Relaxed point defects in ScPd2Al (Fm-3m)

Each is one defect in a periodic cell, named by the atoms that it adds and removes. Nearby atoms may have rearranged, and its site needn't be the most stable one. Unless it was free, the lattice is the bulk crystal's, which may come from another functional.

One Pd vacancy (Al16Pd31Sc16), relaxed in LDA:
63
Lattice="-6.2423 6.2423 -6.2423 6.2423 6.2423 -6.2423 6.2423 -6.2423 -6.2423" pbc="T T T"
Pd 4.712 4.712 -17.177
Al 3.122 3.122 -15.603
Sc 6.224 3.113 -15.587
Sc 3.113 6.224 -15.587
Al 6.181 6.181 -15.544
Pd 4.651 1.572 -14.014
Pd 4.602 4.602 -13.966
Pd 1.572 4.651 -14.014
Al 6.24 3.122 -12.485
Al 3.122 6.24 -12.485
Sc 6.224 6.224 -12.476
Sc 0.125 0.125 -12.359
Sc 2.996 2.996 -12.359
Pd 4.651 -1.53 -10.913
Pd 4.741 1.561 -10.924
Pd 7.803 1.561 -10.924
Pd 10.865 1.561 -10.924
Pd -1.53 4.651 -10.913
Pd 1.561 4.741 -10.924
Pd 4.651 4.651 -10.935
Pd 1.561 7.803 -10.924
Pd 1.561 10.865 -10.924
Sc 2.996 0.125 -9.488
Sc 0.125 2.996 -9.488
Al 3.122 -3.119 -9.363
Sc 6.224 -3.103 -9.372
Al 6.24 0 -9.363
Al -3.119 3.122 -9.363
Sc -3.103 6.224 -9.372
Al 0 6.24 -9.363
Sc 6.251 3.14 -9.345
Al 3.183 3.183 -9.302
Sc 3.14 6.251 -9.345
Pd 4.602 -1.481 -7.882
Pd -1.481 4.602 -7.882
Pd 4.712 -4.693 -7.772
Pd 1.572 -1.53 -7.833
Pd 4.651 1.549 -7.833
Pd -1.53 1.572 -7.833
Pd 7.803 1.561 -7.803
Pd -4.693 4.712 -7.772
Pd 1.549 4.651 -7.833
Pd 1.561 7.803 -7.803
Pd 1.561 1.561 -7.743
Pd 4.761 4.761 -7.723
Sc 3.113 -3.103 -6.261
Al 6.181 -3.059 -6.304
Sc 6.224 0.009 -6.261
Sc -3.103 3.113 -6.261
Al -3.059 6.181 -6.304
Sc 0.009 6.224 -6.261
Al 3.122 0 -6.245
Al 0 3.122 -6.245
Sc 3.14 3.14 -6.234
Al 6.242 3.124 -6.243
Al 3.124 6.242 -6.243
Pd 1.561 -1.561 -4.682
Pd -1.561 1.561 -4.682
Pd 1.561 1.561 -4.682
Pd 4.682 1.561 -4.682
Pd 1.561 4.682 -4.682
Al 0 0 -3.119
Pd 1.561 1.561 -1.62
